Relaxed point defects in DyPtBi (F-43m)

Each is one defect in a periodic cell, named by the atoms that it adds and removes. Nearby atoms may have rearranged, and its site needn't be the most stable one. Unless it was free, the lattice is the bulk crystal's, which may come from another functional.

One interstitial H atom (Bi16Dy16HPt16), relaxed in r2SCAN with the lattice free:
49
Lattice="-6.6903 6.6903 6.6903 -6.6903 -6.6903 6.6903 6.6903 -6.6903 6.6903" pbc="T T T"
Pt -1.652 -1.657 1.701
Dy 0.027 -3.336 3.338
Dy -3.332 0.023 3.338
Dy -3.332 -3.336 6.649
Dy 0.003 -6.668 6.673
Bi 3.323 -6.632 6.708
Bi 0.02 -3.329 6.687
Dy -6.663 -0.001 6.673
Bi -3.324 0.015 6.687
Bi -6.628 3.319 6.708
Pt -5.025 -5.029 8.311
Pt -1.652 -1.657 8.286
Pt 1.666 -4.974 8.366
Pt -4.97 1.661 8.366
Dy 0.027 -10.002 10.004
Bi -6.67 -6.675 9.99
Dy -3.332 -6.692 10.004
Bi 0.02 -6.654 10.012
Bi -3.367 -3.371 9.969
Dy -6.687 -3.336 10.004
Dy -9.998 0.023 10.004
Bi -6.649 0.015 10.012
Dy -0.085 -3.224 10.116
Dy -3.219 -0.089 10.116
Pt -1.652 -11.639 11.684
Pt -4.997 -8.347 11.684
Pt 1.693 -8.347 11.684
Pt -1.652 -5.055 11.684
Pt -8.342 -5.002 11.684
Pt -11.635 -1.657 11.684
Pt -5.05 -1.657 11.684
H -1.652 -1.657 11.684
Pt -8.342 1.689 11.684
Dy -6.663 -6.668 13.339
Dy -3.219 -3.224 13.251
Dy -0.085 -0.089 13.251
Dy -3.332 -10.002 13.363
Bi 0.02 -10.04 13.356
Bi -3.324 -6.654 13.356
Dy -9.998 -3.336 13.363
Bi -6.649 -3.329 13.356
Bi -10.036 0.015 13.356
Pt -1.652 -8.347 15.029
Pt -4.97 -4.974 15.001
Pt -8.342 -1.657 15.029
Bi -3.345 -10.019 16.702
Bi -6.628 -6.632 16.659
Bi -10.014 -3.35 16.702
Bi -3.324 -3.329 16.681

One interstitial F atom (Bi27Dy27FPt27), relaxed in r2SCAN with the lattice free:
82
Lattice="10.0349 0 -10.0349 -10.0349 -10.0349 0 0 10.0349 -10.0349" pbc="T T T"
Pt 1.674 1.658 -18.422
Pt 5.05 5.034 -18.422
Pt 8.379 8.364 -18.357
Dy -3.328 0.002 -16.719
Bi 0.023 0.008 -16.748
Dy 0.017 3.346 -16.734
Bi 3.362 3.346 -16.734
Dy 3.362 6.691 -16.734
Bi 6.7 6.685 -16.748
Pt 1.689 -1.665 -15.061
Pt -1.649 1.674 -15.061
Pt 8.373 5.019 -15.061
Pt 5.034 8.358 -15.061
Pt 5.05 1.658 -15.045
Pt 1.674 5.034 -15.045
Bi 0.013 -3.339 -13.384
Dy -6.658 0.002 -13.389
Bi -3.324 -0.003 -13.384
Dy 0.022 0.006 -13.394
Bi 3.377 0.008 -13.395
Dy -3.328 3.331 -13.389
Dy 3.362 3.346 -13.389
Bi 6.7 3.332 -13.395
Bi 0.023 3.361 -13.395
Bi 3.347 6.685 -13.395
Dy 6.702 6.686 -13.394
Pt 1.689 -5.016 -11.71
Pt -1.656 -1.671 -11.716
Pt 4.985 -1.671 -11.716
Pt -5.001 1.674 -11.71
Pt 1.689 1.674 -11.722
Pt 8.379 1.723 -11.716
Pt -1.656 4.97 -11.716
Pt 5.034 5.019 -11.722
Pt 1.738 8.364 -11.716
Dy -3.328 -6.674 -10.043
Bi 0.023 -6.703 -10.037
Bi 3.377 -3.35 -10.037
Dy -6.658 -3.344 -10.043
Bi -3.324 -3.339 -10.048
Dy 0.022 -3.349 -10.039
Bi -6.688 0.008 -10.037
Dy -3.333 0.006 -10.039
Bi 0.013 -0.003 -10.048
Dy 3.347 0.002 -10.043
Bi 6.659 0.049 -9.996
Dy -6.673 3.346 -10.043
Dy 0.017 3.331 -10.043
Bi 3.362 3.346 -10.038
Bi -3.335 3.361 -10.037
Bi 0.064 6.644 -9.996
Pt -1.649 -5.016 -8.371
Pt -5.001 -1.665 -8.371
Pt 1.689 -1.677 -8.371
Pt -1.662 1.674 -8.371
Pt 5.028 1.68 -8.365
Pt 1.696 5.012 -8.365
Dy -6.673 -6.689 -6.699
Bi -3.334 -6.689 -6.699
Bi 0.023 -3.35 -6.684
Dy -10.018 -3.344 -6.684
Bi -6.673 -3.349 -6.699
Dy -3.328 -3.344 -6.714
Dy -6.673 0.002 -6.699
Bi -3.335 0.008 -6.684
Dy 0.017 0.002 -6.714
Bi 3.362 0.007 -6.699
Dy -3.329 3.346 -6.699
Bi 0.023 3.346 -6.699
Pt -1.656 -1.671 -5.075
Pt -5.007 -5.023 -5.033
Pt 1.696 1.68 -5.033
Dy -10.018 -6.674 -3.354
Bi -6.673 -6.689 -3.359
Bi -3.376 -3.391 -3.401
Dy -6.688 -3.344 -3.354
Bi 0.064 0.049 -3.401
Dy -0.083 -3.244 -3.254
Dy -3.228 -0.098 -3.254
F -1.656 -1.671 -1.681
Dy -3.228 -3.244 -0.108
Dy -0.083 -0.098 -0.108

One interstitial Li atom (Bi27Dy27LiPt27), relaxed in r2SCAN with the lattice free:
82
Lattice="10.0408 0 -10.0408 -10.0408 -10.0408 0 0 10.0408 -10.0408" pbc="T T T"
Dy 3.401 3.398 -20.051
Dy 9.99 9.987 -20.051
Pt 1.675 1.672 -18.476
Pt 5.037 5.034 -18.415
Pt 8.354 8.351 -18.415
Bi 6.695 6.693 -16.756
Bi 0.005 0.002 -16.748
Bi 3.345 3.342 -16.748
Pt 1.678 -1.674 -15.082
Pt -1.671 1.675 -15.082
Pt 5.021 1.669 -15.082
Pt 1.672 5.018 -15.082
Pt 8.354 5.034 -15.097
Pt 5.037 8.351 -15.097
Dy 9.99 3.398 -13.462
Dy 3.401 9.987 -13.462
Bi 0.005 -3.34 -13.406
Bi -3.337 0.002 -13.406
Dy 0.004 0.001 -13.407
Bi 3.348 -0.001 -13.409
Bi 0.002 3.345 -13.409
Dy 3.346 3.343 -13.407
Bi 6.687 3.342 -13.406
Bi 3.345 6.684 -13.406
Dy 6.695 6.693 -13.409
Pt 1.675 -5.068 -11.736
Pt -1.671 -1.674 -11.732
Pt 5.021 -1.674 -11.739
Pt -5.065 1.672 -11.736
Pt 1.675 1.672 -11.736
Pt 8.415 1.672 -11.736
Pt -1.671 5.018 -11.739
Pt 5.021 5.018 -11.732
Pt 1.675 8.412 -11.736
Bi -3.345 -3.348 -10.065
Dy 0.002 -3.346 -10.063
Bi 3.345 -3.34 -10.066
Dy -3.343 0 -10.063
Bi 0.002 -0.001 -10.063
Dy 3.346 0.001 -10.065
Bi 6.687 0.002 -10.066
Bi -3.337 3.342 -10.066
Dy 0.004 3.343 -10.065
Bi 3.348 3.345 -10.063
Dy 6.694 3.345 -10.063
Bi 0.005 6.684 -10.066
Dy 3.348 6.691 -10.063
Bi -0.018 -6.676 -10.043
Bi -6.673 -0.021 -10.043
Pt -1.682 -5.012 -8.379
Pt -5.009 -1.685 -8.379
Pt 1.672 -1.674 -8.39
Pt -1.671 1.669 -8.39
Pt 5.021 1.675 -8.39
Pt 1.678 5.018 -8.39
Bi -3.345 -6.698 -6.715
Dy 0.002 -6.696 -6.713
Bi -6.695 -3.348 -6.715
Dy -3.345 -3.348 -6.715
Bi 0.004 -3.348 -6.715
Dy 3.348 -3.348 -6.715
Dy -6.693 0 -6.713
Bi -3.345 0.001 -6.715
Dy 0.002 0 -6.717
Bi 3.345 0.002 -6.724
Dy 6.695 -0.001 -6.715
Dy -3.345 3.345 -6.715
Bi 0.005 3.342 -6.724
Dy 3.348 3.345 -6.717
Dy 0.002 6.693 -6.715
Pt -5.009 -5.012 -5.052
Pt -1.682 -1.685 -5.052
Pt 1.675 1.672 -4.996
Bi -6.673 -6.676 -3.388
Dy -3.343 -6.696 -3.368
Dy 0.002 -3.35 -3.368
Dy -6.693 -3.346 -3.368
Bi -3.345 -3.348 -3.366
Dy -3.347 0 -3.368
Bi -0.018 -0.021 -3.388
Li -8.366 -8.369 -1.695
Dy -3.345 -3.348 -0.022

One interstitial C atom (Bi27CDy27Pt27), relaxed in r2SCAN with the lattice free:
82
Lattice="10.046 -0.004 -10.0439 -10.046 -10.0439 -0.004 0 10.0398 -10.0398" pbc="T T T"
Pt 1.637 1.637 -18.36
Pt 5.052 5.041 -18.385
Pt 8.362 8.362 -18.417
Bi -0.021 -0.026 -16.736
Dy 3.345 0.001 -16.712
Bi 3.345 3.346 -16.744
Dy 6.684 3.338 -16.741
Bi 6.704 6.685 -16.741
Dy 10.036 6.685 -16.741
Pt 1.665 -1.68 -15.066
Pt -1.676 1.664 -15.073
Pt 5.015 1.666 -15.058
Pt 1.665 5.013 -15.068
Pt 8.362 5.009 -15.064
Pt 5.052 8.33 -15.096
Bi -0.021 -3.35 -13.412
Dy 3.345 -3.326 -13.386
Bi -3.357 -0.024 -13.41
Dy -0.01 -0.007 -13.393
Bi 3.34 -0.001 -13.387
Dy 6.688 -0.008 -13.395
Dy -3.316 3.337 -13.392
Bi 0 3.339 -13.395
Dy 3.338 3.343 -13.398
Bi 6.688 3.34 -13.396
Dy 10.029 3.325 -13.38
Bi 3.345 6.689 -13.401
Dy 6.684 6.686 -13.394
Pt 1.637 -4.974 -11.749
Pt -1.676 -1.687 -11.722
Pt 5.015 -1.672 -11.72
Pt -4.888 1.665 -11.721
Pt 1.666 1.665 -11.721
Pt 8.351 1.665 -11.721
Pt -1.676 5.017 -11.72
Pt 5.015 5.003 -11.721
Pt 1.637 8.305 -11.693
Dy 3.262 -6.735 -10.081
Bi -3.355 -3.361 -10.052
Dy 10.029 0.006 -10.061
Bi 3.34 3.332 -10.054
Dy 3.345 6.656 -10.056
Bi -0.019 -6.702 -10.048
Dy -0.007 -3.351 -10.047
Bi 3.345 -3.358 -10.041
Dy 6.684 -3.355 -10.048
Bi -6.771 -0.066 -9.989
Dy -3.316 -0.006 -10.05
Bi 0 -0.008 -10.047
Dy 3.338 -0.012 -10.043
Bi 6.688 -0.009 -10.046
Dy -0.01 3.338 -10.048
Dy 6.688 3.339 -10.047
Bi -3.357 3.355 -10.031
Bi -0.021 6.681 -10.03
Pt -1.682 -5.03 -8.377
Pt -5.023 -1.691 -8.365
Pt 1.665 -1.682 -8.373
Pt -1.676 1.667 -8.369
Pt 5.015 1.665 -8.383
Pt 1.665 5.011 -8.376
Bi -3.355 -6.705 -6.708
Dy -0.007 -6.701 -6.697
Bi -6.717 -3.354 -6.701
Dy -3.357 -3.354 -6.701
Bi -0.01 -3.354 -6.701
Dy 3.348 -3.354 -6.701
Bi -3.355 -0.004 -6.694
Dy -0.007 -0.008 -6.704
Bi 3.345 -0.015 -6.697
Dy 6.684 -0.007 -6.701
Dy 3.345 3.33 -6.73
Bi -0.021 3.356 -6.705
Pt 1.637 1.693 -5.082
Pt -5.023 -5.018 -5.037
Pt -1.682 -1.679 -5.025
Bi -6.771 -6.643 -3.413
Dy -0.007 -3.358 -3.354
Bi -0.019 -0.007 -3.354
Bi -3.355 -3.348 -3.35
Dy 3.262 0.026 -3.321
C -7.025 -8.374 -1.681

One interstitial S atom (Bi27Dy27Pt27S), relaxed in r2SCAN with the lattice free:
82
Lattice="10.057 0 -10.057 -10.057 -10.057 0 0 10.057 -10.057" pbc="T T T"
Pt 5.024 5.031 -18.438
Pt 8.384 8.391 -18.438
Pt 1.675 1.683 -18.339
Dy 0.006 -3.346 -16.758
Bi -0.016 -0.008 -16.762
Bi 3.366 3.373 -16.762
Dy 6.704 3.352 -16.758
Bi 6.704 6.711 -16.758
Dy 3.355 0.003 -16.734
Dy -0.005 3.362 -16.734
Pt 1.668 -1.667 -15.079
Pt -1.674 1.675 -15.079
Pt 5.025 1.69 -15.079
Pt 1.683 5.032 -15.079
Pt 8.384 5.031 -15.078
Pt 5.024 8.391 -15.078
Bi -0.016 -3.351 -13.42
Dy -3.353 -3.346 -13.398
Dy 3.355 -3.323 -13.409
Bi -3.358 -0.008 -13.42
Dy -0.003 0.004 -13.407
Bi 3.345 0.012 -13.399
Dy 6.68 0.003 -13.409
Dy -3.33 3.362 -13.409
Bi 0.005 3.353 -13.399
Dy 3.353 3.361 -13.407
Bi 6.709 3.373 -13.42
Dy -0.005 6.688 -13.409
Bi 3.366 6.716 -13.42
Pt 1.675 -4.927 -11.729
Pt -1.674 -1.667 -11.737
Pt 5.025 -1.667 -11.722
Pt -4.934 1.683 -11.729
Pt 1.675 1.683 -11.729
Pt 8.285 1.683 -11.729
Pt -1.674 5.032 -11.722
Pt 5.025 5.032 -11.737
Pt 1.675 8.292 -11.729
Dy 6.704 -3.346 -10.06
Bi 0.005 0.012 -10.059
Dy 3.353 0.004 -10.051
Dy -0.003 3.361 -10.051
Bi 3.345 3.353 -10.059
Bi -0.084 -6.616 -9.97
Bi 3.366 -3.351 -10.038
Bi -3.353 -3.346 -10.042
Dy -0.005 -3.323 -10.049
Bi -6.623 -0.076 -9.97
Dy -3.33 0.003 -10.049
Bi 6.709 -0.008 -10.038
Bi -3.358 3.373 -10.038
Dy 6.68 3.362 -10.049
Bi -0.016 6.716 -10.038
Dy 3.355 6.688 -10.049
Pt -1.697 -5.002 -8.357
Pt -5.009 -1.69 -8.357
Pt 1.683 -1.667 -8.379
Pt -1.674 1.69 -8.379
Pt 5.025 1.675 -8.379
Pt 1.668 5.032 -8.379
Dy -3.353 -10.044 -6.701
Bi -3.353 -6.687 -6.701
Bi -6.695 -3.346 -6.701
Dy -3.353 -3.346 -6.701
Bi -0.012 -3.346 -6.701
Dy 3.344 -3.346 -6.701
Bi -3.353 -0.005 -6.701
Dy -0.005 0.003 -6.724
Bi 3.366 -0.008 -6.696
Bi -0.016 3.373 -6.696
Dy 3.355 3.362 -6.724
Pt 1.675 1.683 -5.12
Pt -5.009 -5.002 -5.045
Pt -1.697 -1.69 -5.045
Bi -6.623 -6.616 -3.431
Bi -3.353 -3.346 -3.359
Bi -0.084 -0.076 -3.431
Dy -6.791 -9.965 -3.263
Dy -9.972 -6.784 -3.263
S -8.382 -8.374 -1.672
Dy -9.972 -9.965 -0.081
Dy -6.791 -6.784 -0.081

One interstitial B atom (BBi27Dy27Pt27, net moment 0.9 μB), relaxed in r2SCAN with the lattice free:
82
Lattice="-0.0087 -10.0188 -10.0536 -10.0536 -10.0188 -0.0086 -0.0086 10.0188 -10.0536" pbc="T T T"
Pt -8.389 -8.361 -18.365
Pt -5.009 -4.984 -18.412
Pt -1.672 -1.649 -18.449
Dy -6.708 -3.333 -16.761
Bi -3.359 -3.311 -16.762
Bi -0.017 -0.009 -16.756
Dy -10.056 -6.67 -16.729
Bi -6.703 -6.667 -16.741
Pt -8.385 -11.7 -15.082
Pt -5.038 -8.349 -15.084
Pt -8.382 -4.998 -15.077
Pt -1.709 -4.984 -15.113
Pt -5.046 -1.649 -15.076
Pt -1.675 1.668 -15.078
Bi -10.052 -13.394 -13.411
Dy -10.056 -10.028 -13.415
Bi -6.71 -10.025 -13.411
Bi -10.048 -6.678 -13.407
Dy -6.711 -6.676 -13.411
Bi -3.381 -6.667 -13.419
Bi -6.706 -3.32 -13.415
Dy -3.361 -3.333 -13.413
Bi -3.352 -0.009 -13.421
Dy -3.317 3.349 -13.406
Pt -8.381 -15.144 -11.74
Pt -5.039 -11.7 -11.736
Pt -8.381 -8.356 -11.74
Pt -1.756 -8.361 -11.732
Pt -5.044 -4.998 -11.74
Pt -8.381 -1.671 -11.74
Pt -1.67 -1.682 -11.735
Pt -4.953 1.657 -11.739
Pt -1.665 5.021 -11.732
Dy -10.048 -13.366 -10.074
Bi -6.71 -13.394 -10.069
Bi -10.052 -10.025 -10.069
Dy -6.707 -10.028 -10.065
Bi -3.357 -10.028 -10.05
Dy -10.052 -6.676 -10.069
Bi -6.714 -6.678 -10.073
Dy -3.392 -6.67 -10.066
Bi -10.057 -3.32 -10.065
Dy -6.707 -3.33 -10.066
Bi -3.357 -3.337 -10.059
Dy -3.34 -0.003 -10.06
Bi -3.329 3.352 -10.053
Dy -3.349 6.685 -10.058
Bi -0.081 -6.7 -9.978
Bi -6.69 -0.005 -10.048
Dy -6.654 3.263 -10.013
Pt -8.378 -11.7 -8.398
Pt -5.035 -8.351 -8.393
Pt -8.381 -4.998 -8.402
Pt -1.697 -4.986 -8.362
Pt -5.03 -1.663 -8.389
Pt -1.672 1.669 -8.387
Dy -6.707 -6.67 -6.751
Bi -10.054 -13.356 -6.71
Dy -10.053 -10.022 -6.728
Bi -6.692 -10.028 -6.715
Dy -3.35 -10.008 -6.709
Bi -3.35 -6.681 -6.709
Dy -10.054 -3.333 -6.719
Bi -6.7 -3.337 -6.716
Dy -3.35 -3.326 -6.709
Dy -6.702 -0.003 -6.698
Bi -3.35 0.001 -6.709
Dy -3.35 3.344 -6.709
Bi -0.006 3.352 -6.73
Pt -8.374 -8.361 -5.114
Pt -5.003 -4.986 -5.056
Pt -1.67 -1.663 -5.029
Dy -10.047 -13.349 -3.36
Bi -6.62 -6.7 -3.439
Dy -6.706 -3.347 -3.353
Bi -3.343 -3.337 -3.359
Dy -3.361 -0.003 -3.358
Bi -0.011 -0.005 -3.37
Dy -0.046 3.263 -3.405
Dy -6.744 -9.962 -3.315
B -8.373 -7.372 -1.686
Dy -10.002 -9.962 -0.057
